Relaxed surfaces of SrCo2Ni5O14 (P-1)

Miller indices refer to the conventional cell with roughly a = 7.4 Å, b = 7.4 Å, c = 6.1 Å, alpha = 95.0°, beta = 100.0°, gamma = 120.0°. A slab's termination, or an adsorbate's site, needn't be the most stable one. Unless it was free, the lattice is the bulk crystal's, which may come from another functional.

A (-321) slab (10 Co, 25 Ni, 70 O and 5 Sr atoms), relaxed in r2SCAN+U:
110
Lattice="8.3323 0 0 3.5311 14.3336 0 0 0 26.796" pbc="T T F"
O 1.611 5.11 7.741
O 8.051 7.143 7.696
O 6.122 9.203 7.686
O 5.297 1.027 7.777
O 3.495 3.075 7.757
O 4.19 11.212 7.764
O 10.596 13.151 7.85
Co 6.69 0.393 8.716
Ni 4.844 2.462 8.733
Ni 2.976 4.51 8.719
Ni 9.426 6.535 8.692
Co 7.483 8.498 8.661
Ni 5.596 10.568 8.684
Ni 3.788 12.664 8.721
Sr 8.997 11.69 9.078
O 7.174 10.147 9.645
O 5.348 12.186 9.642
O 6.407 1.986 9.746
O 4.518 4.043 9.709
O 2.632 6.084 9.664
O 9.047 8.112 9.661
O 11.825 14.299 9.676
O 8.505 5.745 10.047
O 3.933 1.644 10.08
O 2.082 3.661 10.052
O 6.64 7.763 10.087
O 4.745 9.805 10.118
O 11.23 11.858 10.092
O 9.33 13.91 10.085
Sr 8.648 2.117 11.038
Co 1.673 5.224 11.039
Ni 8.14 7.274 11.045
Ni 5.413 1.111 11.069
Ni 3.584 3.19 11.06
Ni 6.275 9.311 11.055
Ni 4.427 11.366 11.069
Co 10.877 13.414 11.079
O 7.777 8.812 12.037
O 5.913 10.864 12.021
O 6.914 0.634 12.077
O 5.044 2.632 12.056
O 3.186 4.705 12.065
O 9.629 6.746 12.084
O 4.053 12.897 12.071
O 4.472 0.214 12.404
O 2.573 2.262 12.355
O 9.004 4.309 12.383
O 7.17 6.409 12.412
O 5.341 8.433 12.41
O 3.456 10.527 12.409
O 9.926 12.528 12.431
Ni 4.06 1.748 13.392
Co 2.189 3.793 13.393
Ni 8.635 5.843 13.391
Sr 3.573 6.894 13.398
Ni 6.844 7.946 13.405
Co 4.958 9.996 13.403
Ni 3.087 12.041 13.404
Ni 9.505 14.061 13.398
O 5.553 1.261 14.365
O 3.691 3.262 14.387
O 1.806 5.356 14.386
O 8.309 7.38 14.384
O 6.475 9.479 14.413
O 4.574 11.527 14.441
O 11.007 13.575 14.392
O 3.094 0.892 14.725
O 5.849 7.043 14.712
O 3.961 9.084 14.731
O 10.434 11.157 14.74
O 8.565 13.155 14.719
O 1.234 2.925 14.775
O 7.702 4.977 14.759
Co 4.602 0.375 15.717
Ni 2.72 2.423 15.727
Ni 9.204 4.478 15.741
Ni 3.562 10.599 15.736
Ni 10.066 12.678 15.727
Ni 7.339 6.515 15.751
Co 5.473 8.565 15.757
Sr 6.83 11.672 15.758
O 4.249 1.931 16.704
O 2.401 3.984 16.678
O 8.839 6.026 16.709
O 6.973 8.044 16.749
O 5.065 10.128 16.744
O 3.214 12.145 16.716
O 9.68 14.213 16.711
O 6.432 5.677 17.135
O 4.515 7.705 17.132
O 2.628 9.746 17.087
O 9.071 11.803 17.05
O 7.185 13.824 17.12
O 1.798 1.603 17.154
O 8.305 3.642 17.151
Sr 6.482 2.099 17.718
Ni 3.358 1.125 18.075
Ni 1.551 3.221 18.112
Co 7.996 5.291 18.135
Ni 6.053 7.254 18.104
Ni 4.171 9.279 18.077
Ni 10.635 11.327 18.063
Co 8.789 13.396 18.08
O 4.883 0.638 18.946
O 2.956 2.577 19.032
O 3.651 10.714 19.039
O 10.182 12.762 19.019
O 9.357 4.586 19.11
O 7.428 6.646 19.1
O 5.536 8.679 19.055

A (100) slab (8 Co, 20 Ni, 56 O and 4 Sr atoms), relaxed in r2SCAN+U:
88
Lattice="7.3455 0 0 0.9834 12.1881 0 0 0 27.768" pbc="T T F"
O 4.235 7.08 7.425
O 3.005 7.413 7.774
O 2.871 11.445 8.031
O 3.294 1.271 8.111
Ni 1.21 11.759 8.057
Ni 4.714 0.428 8.604
Ni 5.327 6.409 8.605
O 0.556 1.163 8.794
O 0.944 7.573 9.066
O 7.11 11.511 9.064
O 6.669 5.468 9.256
Ni 2.202 0.493 9.379
Ni 2.466 6.828 9.424
O 5.319 1.63 9.823
O 4.075 5.807 9.791
O 5.746 7.728 9.837
O 4.691 11.791 9.978
Co 6.859 0.673 10.308
Co 7.311 6.811 10.357
O 2.626 1.777 10.692
O 3.081 7.949 10.742
O 1.584 6.005 10.84
O 2.092 12.004 10.812
Sr 5.657 3.914 10.871
Sr 6.244 9.973 10.906
Co 4.216 0.92 11.22
Co 4.637 7.024 11.208
O 7.364 1.982 11.575
O 5.81 0.032 11.747
O 7.794 8.114 11.671
O 6.214 6.124 11.782
Ni 1.611 1.102 12.067
Ni 2.046 7.247 12.129
O 4.76 2.194 12.509
O 5.196 8.276 12.52
O 3.155 0.251 12.604
O 3.585 6.36 12.612
Ni 6.333 1.289 12.99
Ni 6.755 7.382 13.039
O 2.141 2.378 13.35
O 2.572 8.489 13.411
O 0.557 0.444 13.486
O 0.997 6.547 13.52
Ni 3.701 1.504 13.87
Ni 4.139 7.6 13.898
O 6.843 2.558 14.248
O 7.283 8.661 14.282
O 5.268 0.616 14.357
O 5.7 6.727 14.418
Ni 1.085 1.723 14.729
Ni 1.507 7.816 14.778
O 2.645 0.829 15.248
O 4.255 2.745 15.156
O 4.685 8.854 15.164
O 3.08 6.911 15.259
Ni 5.794 1.857 15.639
Ni 6.23 8.002 15.701
O 1.626 2.98 15.986
O 2.03 9.073 16.021
O 7.392 0.99 16.097
O 7.822 7.123 16.193
Co 3.624 8.185 16.548
Co 3.203 2.081 16.56
O 6.256 3.099 16.928
Sr 2.183 5.191 16.897
Sr 2.58 11.32 16.862
O 4.759 1.156 17.026
O 6.731 9.289 16.956
O 5.215 7.328 17.076
Co 0.529 2.294 17.411
Co 0.981 8.432 17.46
O 4.133 9.501 17.79
O 2.094 1.376 17.931
O 2.521 7.475 17.945
O 3.765 3.298 17.977
Ni 5.374 2.277 18.344
Ni 5.638 8.612 18.389
O 1.171 3.637 18.512
O 6.896 1.532 18.702
O 1.713 9.781 18.704
O 7.284 7.942 18.974
Ni 2.513 2.695 19.163
Ni 3.126 8.677 19.164
O 4.546 7.834 19.657
Ni 7.613 9.533 19.711
O 5.953 9.848 19.737
O 4.835 1.691 19.994
O 3.605 2.024 20.343

A (111) slab (8 Co, 20 Ni, 56 O and 4 Sr atoms), relaxed in r2SCAN+U:
88
Lattice="9.9277 0 0 2.1548 10.0727 0 0 0 28.1094" pbc="T T F"
O 9.566 8.501 7.8
O 1.453 6.487 8.151
O 6.894 8.463 8.237
O 3.354 4.509 8.565
Co 8.278 9.256 8.667
Ni 10.282 7.505 9.1
O 7.295 0.627 9.258
Ni 2.255 5.597 9.466
O 4.929 0.415 9.592
O 11.413 8.812 9.687
Ni 4.125 3.655 9.878
O 3.441 6.87 10.061
O 8.972 8.433 10.129
Sr 5.428 8.754 10.103
Ni 6.083 1.577 10.261
O 5.381 4.874 10.447
O 10.897 6.456 10.535
Ni 10.178 9.751 10.687
O 7.281 2.926 10.824
O 2.828 4.552 10.951
Co 2.184 7.817 11.096
O 9.244 0.981 11.235
O 4.847 2.587 11.192
Co 4.125 5.839 11.483
O 6.82 0.647 11.716
O 3.417 9.13 11.67
Ni 6.044 3.88 11.846
O 5.327 7.186 12.054
O 10.882 8.791 12.121
Ni 8.017 1.968 12.229
O 7.227 5.21 12.426
O 2.888 6.813 12.543
Ni 0.011 0.015 12.671
Sr 11.009 5.089 12.709
O 9.216 3.279 12.8
O 4.845 4.845 12.898
Ni 4.082 8.124 13.101
O 1.235 1.308 13.233
O 6.765 2.873 13.268
Ni 6.034 6.159 13.461
O 5.298 9.432 13.607
O 8.701 0.968 13.671
Co 7.953 4.226 13.851
O 7.244 7.476 14.013
O 2.864 9.11 14.096
Co 9.928 2.288 14.258
O 9.181 5.545 14.438
O 4.81 7.154 14.502
Ni 1.919 0.354 14.649
O 1.189 3.641 14.842
O 6.719 5.206 14.876
Ni 6.026 8.462 15.009
O 3.108 1.669 15.212
O 8.665 3.234 15.309
Sr 6.873 1.425 15.4
Ni 7.942 6.499 15.438
O 7.221 9.773 15.566
O 0.726 1.303 15.683
Ni 9.865 4.546 15.88
O 9.154 7.795 15.989
O 4.781 9.4 16.055
Ni 1.91 2.634 16.264
O 11.061 5.867 16.394
O 6.692 7.456 16.439
Co 3.829 0.674 16.626
O 3.107 3.926 16.918
O 8.638 5.533 16.875
Co 7.924 8.769 17.013
O 5.125 1.962 17.158
O 10.6 3.587 17.285
Ni 9.858 6.835 17.423
O 6.984 0.058 17.574
O 2.573 1.64 17.663
Ni 1.87 4.937 17.848
Sr 4.68 7.833 18.006
O 11.063 8.153 17.98
O 6.667 9.716 18.049
Ni 3.829 2.859 18.232
O 8.623 7.774 18.422
O 3.024 6.099 18.517
Ni 5.699 0.917 18.643
O 10.586 5.886 18.852
Ni 9.754 9.081 19.009
Co 1.83 7.33 19.442
O 4.599 2.005 19.544
O 3.214 8.123 19.872
O 6.501 0.027 19.958
O 10.47 8.086 20.309

A (-211) slab (8 Co, 20 Ni, 56 O and 4 Sr atoms), relaxed in r2SCAN+U with the first 38 atoms held:
88
Lattice="8.3323 0 0 0.3627 9.9211 0 0 0 30.0536" pbc="T T F"
Sr 3.573 5.079 12.147
O 3.696 1.298 12.308
Ni 6.83 6.091 12.391
O 1.236 0.889 12.496
O 1.792 3.331 12.792
Co 4.92 8.076 12.858
O 7.677 2.881 12.951
O 8.269 5.293 13.246
Ni 2.69 0.146 13.344
O 5.806 4.889 13.393
O 6.416 7.31 13.742
Ni 0.81 2.127 13.822
O 3.899 6.864 13.902
Ni 7.262 4.107 14.299
O 4.508 9.285 14.251
O 2.046 8.882 14.397
O 2.275 1.372 14.693
Co 5.395 6.098 14.785
O 8.16 0.922 14.852
O 0.384 3.364 15.147
O 6.256 2.955 15.336
Ni 3.485 8.083 15.252
Sr 6.742 9.095 15.496
Ni 1.303 0.186 15.74
O 6.865 5.314 15.656
O 4.404 4.905 15.845
O 4.96 7.347 16.141
Co 7.726 2.171 16.207
O 2.513 6.897 16.3
O 3.105 9.308 16.595
Ni 5.858 4.162 16.693
O 0.642 8.905 16.742
O 0.889 1.405 17.091
Ni 3.978 6.142 17.17
O 6.704 0.959 17.25
O 7.314 3.38 17.599
Ni 2.098 8.123 17.648
O 4.851 2.976 17.746
O 4.156 1 7.733
O 2.232 2.871 8.197
Ni 5.346 0.091 8.603
O 0.285 4.826 8.677
Ni 3.563 2.089 9.037
O 6.737 6.697 9.157
O 7.173 9.234 9.351
Co 1.644 3.984 9.463
O 4.803 8.734 9.609
O 5.122 1.333 9.951
Ni 8.114 5.948 9.958
O 2.637 0.874 10.076
O 3.216 3.328 10.386
Ni 6.318 7.972 10.38
O 0.719 2.844 10.565
Ni 4.087 0.093 10.945
O 1.323 5.259 10.864
Sr 7.426 0.927 11.052
O 7.193 4.828 11.069
O 7.775 7.274 11.285
Co 2.235 2.088 11.426
O 5.339 6.797 11.524
O 5.93 9.273 11.784
Ni 0.333 4.083 11.907
O 3.445 8.859 11.987
O 5.451 5.392 18.037
Co 8.203 0.196 18.136
O 3.026 4.965 18.231
O 3.547 7.382 18.492
Ni 6.29 2.169 18.6
O 1.115 6.983 18.727
Sr 1.217 3.301 18.778
O 1.72 9.368 18.971
Ni 4.479 4.212 19.093
O 7.585 8.936 19.224
O 7.785 1.457 19.472
O 5.343 0.982 19.647
Co 2.56 6.249 19.677
O 5.932 3.39 19.946
O 3.46 2.983 20.077
Ni 0.781 8.272 20.065
Ni 6.864 0.289 20.532
O 4.075 5.399 20.475
O 1.689 4.891 20.558
O 2.184 7.507 20.854
Ni 4.981 2.222 20.996
Co 3.144 4.169 21.398
O 8.583 9.391 21.351
O 6.292 1.389 21.831
O 4.397 3.303 22.294

A (2-10) slab (6 Co, 15 Ni, 42 O and 3 Sr atoms), relaxed in r2SCAN+U:
66
Lattice="6.1139 0 0 2.3867 12.4998 0 0 0 26.4844" pbc="T T F"
O 5.923 6.183 7.805
Ni 6.698 4.58 8.196
O 6.532 8.902 8.295
O 1.066 2.936 8.353
Co 7.158 7.275 8.641
O 7.104 11.501 8.818
O 1.897 5.586 8.905
Ni 7.72 9.894 9.189
O 5.281 1.618 9.331
O 2.458 8.206 9.487
Sr 4.226 6.397 9.624
Ni 5.92 0.02 9.687
O 5.867 4.395 9.788
O 3.023 10.85 9.962
Ni 6.592 2.642 10.09
O 6.52 7.063 10.342
O 1.221 1.01 10.417
Co 1.149 5.34 10.675
O 7.133 9.694 10.899
O 1.855 3.644 10.977
Ni 1.746 8.018 11.217
O 7.721 12.294 11.38
O 2.507 6.341 11.535
Ni 2.403 10.641 11.702
O 5.952 2.513 11.845
O 3.103 8.961 12.043
Co 0.578 0.825 12.187
O 6.571 5.148 12.391
O 3.736 11.618 12.542
Ni 1.181 3.476 12.684
O 7.173 7.815 12.929
O 1.934 1.795 13.059
Ni 1.796 6.137 13.242
Sr 6.046 12.387 13.242
O 7.772 10.479 13.426
O 2.533 4.458 13.555
Ni 2.41 8.798 13.801
O 5.969 0.656 13.942
O 3.134 7.126 14.093
Co 3.013 11.449 14.298
O 6.603 3.313 14.441
O 3.754 9.761 14.64
Ni 1.189 1.633 14.782
O 7.199 5.933 14.95
O 4.372 12.479 15.104
Ni 1.846 4.256 15.268
O 1.737 8.63 15.507
O 2.572 2.58 15.586
Co 2.443 6.933 15.81
O 3.186 5.211 16.143
O 2.371 11.264 16.067
Ni 3.114 9.632 16.394
O 0.569 1.424 16.522
O 3.839 7.879 16.697
Ni 3.786 12.254 16.798
Sr 5.48 5.877 16.861
O 1.134 4.067 16.998
O 4.425 10.655 17.153
Ni 1.986 2.38 17.296
O 1.694 6.688 17.58
O 2.602 0.773 17.667
Co 2.548 4.999 17.844
O 2.526 9.337 18.132
O 3.173 3.372 18.189
Ni 3.007 7.694 18.288
O 3.783 6.091 18.68

A (11-1) slab (8 Co, 20 Ni, 56 O and 4 Sr atoms), relaxed in r2SCAN+U with the first 32 atoms held:
88
Lattice="9.1712 0 0 -0.0619 8.7536 0 0 0 29.0211" pbc="T T F"
O 5.428 3.55 12.14
Ni 5.804 1.738 12.297
O 6.054 8.654 12.437
O 3.321 5.278 12.649
Ni 3.682 3.455 12.787
Sr 3.651 7.831 12.787
O 4.042 1.631 12.924
O 1.248 7.009 13.136
Ni 1.56 5.171 13.276
O 1.936 3.359 13.433
O 8.371 0.005 13.589
Ni 8.648 6.952 13.778
O 9.005 5.116 13.953
O 6.269 1.786 14.103
Co 6.554 8.68 14.259
O 6.928 6.847 14.425
O 4.117 3.516 14.596
Co 4.492 1.684 14.763
O 4.776 8.578 14.919
O 2.041 5.248 15.069
Ni 2.398 3.412 15.243
O 2.737 1.605 15.432
O 9.11 7.004 15.588
Ni 0.314 5.192 15.745
O 0.627 3.355 15.885
O 7.003 8.733 16.098
Sr 7.395 2.532 16.235
Ni 7.364 6.909 16.235
O 7.724 5.085 16.372
O 4.991 1.71 16.584
Ni 5.242 8.626 16.724
O 5.618 6.814 16.881
O 5.548 5.009 7.485
Co 5.919 3.272 7.878
O 6.539 1.651 7.993
O 3.582 6.886 8.039
Ni 4.002 5.162 8.331
O 4.283 3.332 8.59
O 1.589 8.712 8.634
Ni 2.02 6.982 8.867
O 2.225 5.109 9.006
O 8.82 1.752 9.197
Ni -0.021 8.741 9.383
O 6.656 3.511 9.533
O 0.228 6.883 9.476
Sr 9.123 4.143 9.605
Ni 7.061 1.673 9.749
O 7.361 8.646 9.976
O 4.543 5.269 10.082
Ni 4.911 3.454 10.328
O 5.303 1.647 10.514
O 2.475 7.039 10.635
Co 2.828 5.194 10.804
O 3.208 3.369 11.003
O 0.43 0.034 11.148
Co 0.716 6.961 11.312
O 1.069 5.107 11.503
O 7.527 1.789 11.606
Ni 7.807 8.711 11.786
O 8.147 6.894 11.993
O 2.899 3.47 17.028
Ni 3.238 1.652 17.235
O 3.518 8.575 17.415
O 0.805 5.257 17.518
Co 1.158 3.402 17.709
O 1.506 1.576 17.873
O 7.838 6.995 18.018
Co 8.218 5.17 18.217
O 8.57 3.324 18.386
O 5.742 8.716 18.507
Ni 6.135 6.91 18.693
O 6.502 5.095 18.939
O 3.685 1.718 19.045
Ni 3.984 8.69 19.272
Sr 1.922 6.221 19.416
O 1.646 3.48 19.545
O 4.39 6.853 19.488
Ni 1.895 1.623 19.638
O 2.225 8.612 19.824
O 8.821 5.254 20.015
Ni 9.026 3.382 20.154
O 0.286 1.652 20.387
O 6.763 7.032 20.431
Ni 7.044 5.202 20.691
O 7.464 3.478 20.982
O 4.507 8.713 21.028
Co 5.127 7.091 21.143
O 5.498 5.355 21.536

A (-421) slab (12 Co, 30 Ni, 84 O and 6 Sr atoms), relaxed in r2SCAN+U with the first 57 atoms held:
132
Lattice="12.6335 0 0 -4.1012 12.0466 0 0 0 28.4174" pbc="T T F"
O 3.837 7.65 11.867
O 7.203 10.298 11.889
Co 9.454 6.615 11.99
O -0.913 2.878 12.12
Sr 7.086 4.232 12.128
O 2.452 5.585 12.135
Co 4.719 1.848 12.265
O 10.336 0.813 12.389
O 2.868 10.212 12.367
Ni 8.515 9.17 12.516
O -1.827 5.454 12.647
O 1.508 8.106 12.632
Ni 3.736 4.412 12.782
O 6.039 0.68 12.917
O 9.389 3.382 12.869
Ni 7.56 11.72 13.037
O 9.832 8.011 13.205
O 0.549 10.713 13.157
Ni 2.852 6.982 13.292
O 5.08 3.288 13.442
O 8.415 5.939 13.427
Ni 10.706 2.223 13.558
O 3.719 1.181 13.708
O 8.885 10.58 13.686
Co 1.869 9.545 13.809
O 4.135 5.808 13.939
Sr -0.499 7.162 13.947
O 7.501 8.515 13.954
Co 9.767 4.778 14.084
O 12.018 1.095 14.186
O 2.751 3.743 14.207
Ni 5.031 0.054 14.335
O 3.221 8.384 14.466
O 6.556 11.036 14.451
Ni 8.784 7.342 14.601
O 11.087 3.61 14.736
O 1.804 6.312 14.688
Ni 4.076 2.603 14.856
O 9.698 1.597 14.976
O 2.247 10.941 15.024
Ni 7.9 9.911 15.111
O 0.83 8.869 15.246
O 10.128 6.218 15.261
Ni 3.121 5.153 15.377
O 5.401 1.464 15.505
O 8.768 4.111 15.526
Co 11.018 0.428 15.628
O 9.184 8.738 15.758
Sr 4.55 10.092 15.765
O -0.084 11.445 15.773
Co 2.182 7.708 15.903
O 4.433 4.025 16.004
O 7.8 6.673 16.026
Ni 10.08 2.984 16.153
O 3.072 1.919 16.27
O 8.269 11.314 16.284
Ni 1.199 10.272 16.42
O 10.803 2.001 7.708
O 9.821 4.497 8.231
Co 11.907 0.835 8.448
O 8.814 7.008 8.774
Ni 10.967 3.334 8.893
O 4.058 2.217 9.092
O -3.501 11.779 9.053
Ni 10.004 5.844 9.41
O 7.779 9.486 9.35
O -0.281 2.177 9.566
O 3.149 4.884 9.556
O 10.928 0.1 9.759
Ni 5.375 1.158 9.78
Ni 9.025 8.352 9.934
O -1.233 4.736 10.046
O 2.241 7.398 10.075
Co 4.305 3.685 10.18
O 2.451 12.022 10.228
Sr 2.032 1.275 10.306
O 10.015 2.675 10.316
Co 8.152 10.898 10.339
O -2.204 7.273 10.52
O 1.241 9.874 10.611
Ni 3.391 6.224 10.716
O 5.745 2.593 10.817
O 9.078 5.173 10.83
Ni 11.309 1.474 10.961
O 4.314 0.435 11.067
O -3.149 9.789 11.059
Ni 2.446 8.756 11.238
O 4.783 5.082 11.377
O 8.114 7.756 11.38
Ni 10.442 4.059 11.474
O -0.009 0.342 11.597
O 3.37 3.021 11.603
Ni 1.572 11.303 11.693
O 3.509 6.545 16.536
O 6.856 9.25 16.527
Ni 9.141 5.585 16.743
O 11.403 1.825 16.821
O 2.132 4.514 16.811
Ni 4.401 0.78 16.934
Sr 6.73 3.332 16.893
O 2.565 9.17 17.045
O 5.878 11.762 17.08
Ni 8.256 8.132 17.179
O 10.489 4.421 17.304
O 1.211 7.064 17.389
Co 3.44 3.358 17.455
Sr 1.081 0.946 17.602
O 8.996 2.268 17.559
O 1.623 11.684 17.559
Co 7.329 10.662 17.711
O 9.453 7.015 17.807
O 0.259 9.608 17.871
Ni 2.52 5.951 18.033
O 4.807 2.178 18.102
O 8.227 4.786 18.131
Ni 10.403 1.127 18.221
O 8.511 9.475 18.323
O 3.402 0.122 18.354
Ni 1.674 8.516 18.477
O 3.845 4.753 18.646
Ni 9.52 3.643 18.677
O 11.71 0.049 18.81
O 2.431 2.619 18.885
Ni 0.712 11.033 19.011
O 2.887 7.398 19.086
O 10.588 2.466 19.401
O 1.681 5.236 19.508
Co 3.894 1.508 19.552
O 1.899 9.885 19.628
Ni 2.842 4.003 19.941
O 5.055 0.324 20.169
O 3.922 2.855 20.749
